Relaxed structures: I41/amd ZrSiO4(110) on Fm-3m CaSe(100)

4 cells of ZrSiO4(110) on 6 of CaSe(100), with [001] along [001]; the film is strained by −1.2% and −4.9% in the plane and +4.0% along its normal. The learned potential PET-MAD placed the film on the substrate, for up to three pairs of terminations. DFT then relaxed up to 6 Å on each side of the interface, with the rest of the substrate held and the rest of the film rigid, and the same atoms of each slab alone.

The interface (42 Ca, 128 O, 42 Se, 32 Si and 32 Zr atoms), relaxed in r2SCAN+rVV10:
276
Lattice="4.1864 4.1864 0 -12.5591 12.5591 0 0 0 53.76" pbc="T T F"
Se -2.093 2.092 7.333
Se 2.093 2.092 7.333
Se -6.279 6.279 7.333
Se -2.093 6.279 7.333
Se -10.466 10.465 7.333
Se -6.279 10.465 7.333
Ca 0.001 -0.001 7.445
Ca -4.186 4.185 7.445
Ca 0.001 4.185 7.445
Ca -8.372 8.372 7.445
Ca -4.186 8.372 7.445
Ca -8.372 12.558 7.445
Ca -2.093 2.093 10.298
Ca 2.094 2.093 10.298
Se -0.002 4.186 10.339
Se 4.185 4.186 10.339
Ca -6.279 6.279 10.298
Ca -2.093 6.279 10.298
Se -4.188 8.372 10.339
Se -0.002 8.372 10.339
Ca -10.465 10.466 10.298
Ca -6.279 10.466 10.298
Se -8.374 12.559 10.339
Se -4.188 12.559 10.339
Ca 0 0 13.277
Se -2.093 2.093 13.277
Se 2.093 2.093 13.277
Ca -4.186 4.186 13.277
Ca 0 4.186 13.277
Se -6.28 6.28 13.277
Se -2.093 6.279 13.277
Ca -8.373 8.373 13.277
Ca -4.186 8.373 13.277
Se -10.466 10.466 13.277
Se -6.279 10.466 13.277
Ca -8.373 12.559 13.277
Se 0 0 16.237
Ca -2.093 2.093 16.237
Ca 2.093 2.093 16.237
Se -4.186 4.186 16.237
Se 0 4.186 16.237
Ca -6.279 6.28 16.237
Ca -2.093 6.279 16.237
Se -8.373 8.373 16.237
Se -4.186 8.373 16.237
Ca -10.466 10.466 16.237
Ca -6.279 10.466 16.237
Se -8.373 12.559 16.237
Ca 0 0 19.198
Se -2.093 2.093 19.198
Se 2.093 2.093 19.198
Ca -4.186 4.186 19.198
Ca 0 4.186 19.198
Se -6.28 6.28 19.198
Se -2.093 6.279 19.198
Ca -8.373 8.373 19.198
Ca -4.186 8.373 19.198
Se -10.466 10.466 19.198
Se -6.279 10.466 19.198
Ca -8.373 12.559 19.198
Se -8.373 12.56 22.018
Ca 2.019 2.024 22.117
Se 4.094 4.138 22.109
Se -8.279 8.425 22.106
Ca -10.465 10.466 22.069
Ca -6.203 10.537 22.114
Se -0.081 4.127 22.205
Ca 2.012 6.214 22.238
Ca -6.194 6.349 22.237
Se -4.1 8.435 22.2
Ca -2.091 6.282 22.317
Se -4.183 4.188 22.361
Ca -8.371 12.558 24.802
Se -10.465 10.465 24.9
Ca -8.312 8.638 25.038
Se -6.195 10.758 25.042
Se -10.545 14.361 25.049
Ca -8.426 16.483 25.043
Ca -0.055 3.922 25.147
Ca -4.122 8.645 25.142
Se -6.202 6.631 25.347
Se 2.024 5.934 25.366
Se -2.088 6.287 25.533
Ca -4.182 4.196 25.604
O -8.794 9.12 27.338
O -7.928 16.017 27.34
O -0.288 4.108 27.412
O -3.882 8.472 27.411
O -3.067 3.5 27.649
O -1.105 9.088 27.65
O 2.006 2.635 27.909
O -6.172 9.951 27.912
Si -1.601 3.724 28.302
Si -2.571 8.863 28.301
Zr 0.545 5.793 28.406
Zr -4.713 6.791 28.41
Si -7.701 9.775 28.379
Si -9.024 15.37 28.381
Zr -5.683 11.867 28.496
Zr -11.045 13.278 28.494
O -7.795 11.318 29.008
O -8.934 13.829 29.014
O -1.577 2.276 29.109
O -2.596 10.313 29.105
O -1.42 5.016 29.3
O -2.75 7.575 29.303
O 3.872 3.919 29.532
O -8.041 8.672 29.536
O -10.271 11.839 29.843
O -6.458 13.308 29.843
O 1.224 4.541 29.955
O -4.047 5.576 29.978
O -0.122 7.011 29.977
O -5.394 8.047 29.956
O 0.941 1.78 30.129
O -5.111 10.808 30.132
Si -10.457 10.48 30.733
Zr -8.364 12.573 30.729
Si -4.177 4.2 30.823
Zr -2.083 6.294 30.833
Zr -1.043 1.105 30.864
Si 1.046 3.216 30.869
Si -5.215 9.371 30.87
Zr -3.125 11.483 30.864
O -9.105 10.633 31.615
O -7.622 14.513 31.615
O -0.332 3.057 31.682
O -2.84 4.363 31.707
O -1.327 8.224 31.709
O -3.835 9.53 31.681
O 2.346 3.375 31.794
O -6.514 9.213 31.796
O -7.077 11.891 32.335
O -9.648 13.255 32.336
O 0.214 0.392 32.416
O -0.81 5.616 32.386
O 1.869 5.951 32.383
O -6.036 6.636 32.382
O -3.356 6.971 32.387
O -4.38 12.196 32.418
Zr -1.562 3.678 33.258
Si 0.533 5.771 33.259
Si -4.7 6.817 33.259
Zr -2.608 8.91 33.258
Zr -7.841 9.957 33.258
Si -5.746 12.05 33.259
Si -10.979 13.097 33.259
Zr -8.888 15.19 33.258
O 1.748 1.874 34.147
O 0.362 4.434 34.148
O -4.871 5.481 34.148
O 0.701 7.107 34.147
O -4.532 8.154 34.147
O -5.918 10.714 34.148
O -11.151 11.761 34.148
O -5.578 13.387 34.147
O -0.867 2.398 34.799
O 2.978 3.912 34.798
O -2.255 4.959 34.798
O -1.914 7.631 34.799
O -7.147 8.678 34.799
O -3.302 10.192 34.798
O -8.535 11.238 34.798
O -8.194 13.911 34.799
Si -1.038 1.062 35.688
Zr 1.057 3.156 35.688
Zr -4.176 4.202 35.688
Si -2.084 6.295 35.688
Si -7.317 7.341 35.688
Zr -5.223 9.435 35.688
Zr -10.455 10.482 35.688
Si -8.364 12.574 35.688
O 0.298 1.232 36.578
O 1.814 5.078 36.578
O -3.419 6.124 36.578
O -0.749 6.465 36.578
O -5.982 7.512 36.578
O -4.465 11.357 36.578
O -9.698 12.404 36.578
O -7.029 12.745 36.578
O 2.339 2.46 37.226
O -2.894 3.506 37.226
O -0.225 3.849 37.228
O -3.941 8.739 37.226
O -1.271 9.082 37.228
O -9.174 9.786 37.226
O -6.504 10.129 37.228
O -7.551 15.361 37.228
Si -1.56 3.677 38.117
Zr 0.532 5.771 38.117
Zr -4.701 6.817 38.117
Si -2.607 8.91 38.117
Si -7.84 9.957 38.117
Zr -5.748 12.05 38.117
Zr -10.981 13.097 38.117
Si -8.886 15.19 38.117
O -1.731 2.341 39.007
O 3.841 3.967 39.006
O -1.392 5.014 39.006
O -2.778 7.574 39.007
O -8.011 8.621 39.007
O -2.439 10.247 39.006
O -7.671 11.294 39.006
O -9.058 13.854 39.007
O 0.885 1.819 39.657
O 1.226 4.492 39.658
O -4.007 5.538 39.658
O -0.162 7.052 39.657
O -5.395 8.098 39.657
O -5.054 10.771 39.658
O -10.287 11.818 39.658
O -6.441 13.332 39.657
Zr -1.036 1.063 40.547
Si 1.056 3.155 40.547
Si -4.177 4.202 40.547
Zr -2.083 6.296 40.547
Zr -7.316 7.342 40.547
Si -5.224 9.435 40.547
Si -10.457 10.481 40.547
Zr -8.362 12.575 40.547
O -0.281 2.993 41.434
O 2.393 3.318 41.434
O -2.84 4.365 41.434
O -1.328 8.226 41.434
O -6.561 9.272 41.434
O -3.886 9.598 41.434
O -9.119 10.644 41.434
O -7.607 14.505 41.434
O 0.239 0.375 42.087
O -0.807 5.608 42.087
O 1.875 5.937 42.088
O -6.04 6.654 42.087
O -3.358 6.983 42.088
O -7.087 11.887 42.087
O -4.405 12.216 42.088
O -9.638 13.263 42.088
Zr -1.561 3.679 42.988
Si 0.533 5.77 42.957
Si -4.7 6.817 42.957
Zr -2.608 8.912 42.988
Zr -7.841 9.958 42.988
Si -5.746 12.05 42.957
Si -10.979 13.096 42.957
Zr -8.888 15.191 42.988
O 1.707 1.902 43.819
O 0.402 4.408 43.822
O -4.83 5.455 43.822
O 0.66 7.135 43.819
O -4.573 8.181 43.819
O -5.877 10.688 43.822
O -11.11 11.734 43.822
O -5.619 13.414 43.819
O -1.014 2.416 44.587
O 3.122 3.902 44.579
O -2.11 4.949 44.579
O -2.061 7.649 44.587
O -7.293 8.695 44.587
O -3.157 10.181 44.579
O -8.39 11.228 44.579
O -8.34 13.928 44.587
Zr 1.058 3.154 45.313
Zr -4.175 4.201 45.313
Zr -5.221 9.434 45.313
Zr -10.454 10.48 45.313
Si -1.037 1.063 45.555
Si -2.084 6.296 45.555
Si -7.317 7.342 45.555
Si -8.363 12.575 45.555
O 0.31 1.536 46.358
O 1.808 4.768 46.362
O -3.425 5.814 46.362
O -0.737 6.769 46.358
O -5.97 7.816 46.358
O -4.471 11.047 46.362
O -9.704 12.094 46.362
O -7.016 13.048 46.358

The strained slab of I41/amd ZrSiO4(110) alone (128 O, 32 Si and 32 Zr atoms), relaxed in r2SCAN+rVV10:
192
Lattice="4.1864 4.1864 0 -12.5591 12.5591 0 0 0 32" pbc="T T F"
O -2.904 3.206 6.549
O -3.951 8.439 6.548
O -9.183 9.486 6.548
O -10.23 14.719 6.549
O -0.197 4.133 6.565
O -1.244 9.366 6.566
O -6.477 10.412 6.566
O -7.524 15.645 6.565
Si -1.558 3.679 7.356
Si -2.606 8.912 7.356
Si -7.838 9.959 7.356
Si -8.885 15.192 7.356
Zr 0.534 5.772 7.584
Zr -4.699 6.819 7.584
Zr -5.745 12.052 7.584
Zr -10.978 13.098 7.584
O -1.599 2.34 8.338
O 3.697 3.995 8.307
O -1.536 5.042 8.308
O -2.646 7.573 8.338
O -7.879 8.62 8.338
O -2.583 10.275 8.307
O -7.815 11.322 8.307
O -8.925 13.853 8.338
O 0.917 1.796 9.08
O 1.188 4.524 9.09
O -4.045 5.571 9.091
O -0.13 7.029 9.08
O -5.363 8.076 9.08
O -5.092 10.804 9.091
O -10.325 11.85 9.091
O -6.409 13.309 9.08
Zr -1.036 1.064 9.919
Si 1.057 3.156 9.946
Si -4.176 4.203 9.946
Zr -2.083 6.297 9.919
Zr -7.316 7.344 9.919
Si -5.222 9.436 9.946
Si -10.455 10.482 9.946
Zr -8.362 12.577 9.919
O -0.28 2.993 10.822
O 2.404 3.315 10.811
O -2.83 4.361 10.811
O -1.327 8.226 10.822
O -6.56 9.272 10.822
O -3.876 9.594 10.811
O -9.109 10.641 10.811
O -7.606 14.505 10.822
O 0.243 0.379 11.471
O -0.804 5.612 11.471
O 1.877 5.932 11.475
O -6.037 6.659 11.471
O -3.356 6.978 11.475
O -7.083 11.891 11.471
O -4.403 12.211 11.475
O -9.636 13.258 11.475
Zr -1.559 3.68 12.358
Si 0.535 5.773 12.359
Si -4.698 6.82 12.359
Zr -2.606 8.913 12.358
Zr -7.839 9.959 12.358
Si -5.744 12.053 12.359
Si -10.977 13.099 12.359
Zr -8.886 15.192 12.358
O 1.75 1.877 13.248
O 0.364 4.437 13.248
O -4.869 5.483 13.248
O 0.703 7.11 13.248
O -4.53 8.156 13.248
O -5.916 10.716 13.248
O -11.149 11.763 13.248
O -5.576 13.389 13.248
O -0.865 2.401 13.9
O 2.98 3.915 13.899
O -2.253 4.961 13.899
O -1.912 7.634 13.9
O -7.145 8.68 13.9
O -3.3 10.194 13.899
O -8.532 11.241 13.899
O -8.192 13.913 13.9
Si -1.035 1.064 14.789
Zr 1.059 3.158 14.789
Zr -4.174 4.205 14.789
Si -2.082 6.297 14.789
Si -7.315 7.344 14.789
Zr -5.22 9.438 14.789
Zr -10.453 10.484 14.789
Si -8.362 12.577 14.789
O 0.3 1.235 15.679
O 1.816 5.08 15.679
O -3.417 6.127 15.679
O -0.747 6.468 15.679
O -5.98 7.514 15.679
O -4.463 11.36 15.679
O -9.696 12.406 15.679
O -7.026 12.747 15.679
O 2.341 2.462 16.326
O -2.892 3.509 16.326
O -0.223 3.851 16.328
O -3.939 8.742 16.326
O -1.269 9.084 16.328
O -9.172 9.788 16.326
O -6.502 10.131 16.328
O -7.549 15.364 16.328
Si -1.558 3.68 17.218
Zr 0.534 5.773 17.217
Zr -4.699 6.82 17.217
Si -2.605 8.913 17.218
Si -7.838 9.959 17.218
Zr -5.746 12.053 17.217
Zr -10.979 13.099 17.217
Si -8.884 15.192 17.218
O -1.729 2.344 18.107
O 3.843 3.97 18.107
O -1.39 5.016 18.107
O -2.776 7.577 18.107
O -8.009 8.623 18.107
O -2.436 10.249 18.107
O -7.669 11.296 18.107
O -9.055 13.856 18.107
O 0.887 1.821 18.758
O 1.228 4.494 18.759
O -4.005 5.54 18.759
O -0.16 7.054 18.758
O -5.393 8.101 18.758
O -5.052 10.774 18.759
O -10.285 11.82 18.759
O -6.439 13.334 18.758
Zr -1.034 1.065 19.647
Si 1.058 3.157 19.647
Si -4.175 4.204 19.647
Zr -2.081 6.298 19.647
Zr -7.314 7.345 19.647
Si -5.222 9.437 19.647
Si -10.455 10.484 19.647
Zr -8.36 12.578 19.647
O -0.279 2.995 20.535
O 2.395 3.321 20.535
O -2.837 4.367 20.535
O -1.326 8.228 20.535
O -6.559 9.275 20.535
O -3.884 9.6 20.535
O -9.117 10.647 20.535
O -7.605 14.508 20.535
O 0.241 0.377 21.187
O -0.805 5.61 21.187
O 1.877 5.939 21.189
O -6.038 6.656 21.187
O -3.356 6.986 21.189
O -7.085 11.889 21.187
O -4.403 12.219 21.189
O -9.636 13.265 21.189
Zr -1.559 3.681 22.089
Si 0.536 5.773 22.057
Si -4.697 6.819 22.057
Zr -2.606 8.914 22.089
Zr -7.839 9.96 22.089
Si -5.744 12.052 22.057
Si -10.977 13.099 22.057
Zr -8.886 15.194 22.089
O 1.709 1.904 22.92
O 0.404 4.411 22.922
O -4.828 5.457 22.922
O 0.662 7.137 22.92
O -4.57 8.184 22.92
O -5.875 10.69 22.922
O -11.108 11.737 22.922
O -5.617 13.416 22.92
O -1.012 2.418 23.688
O 3.125 3.904 23.679
O -2.108 4.951 23.679
O -2.058 7.651 23.688
O -7.291 8.697 23.688
O -3.155 10.184 23.679
O -8.388 11.23 23.679
O -8.338 13.931 23.688
Zr 1.06 3.157 24.413
Zr -4.173 4.203 24.413
Zr -5.219 9.436 24.413
Zr -10.452 10.483 24.413
Si -1.035 1.065 24.655
Si -2.082 6.298 24.655
Si -7.314 7.345 24.655
Si -8.361 12.578 24.655
O 0.312 1.538 25.458
O 1.81 4.77 25.462
O -3.423 5.816 25.462
O -0.735 6.771 25.458
O -5.968 7.818 25.458
O -4.469 11.05 25.462
O -9.702 12.096 25.462
O -7.014 13.051 25.458
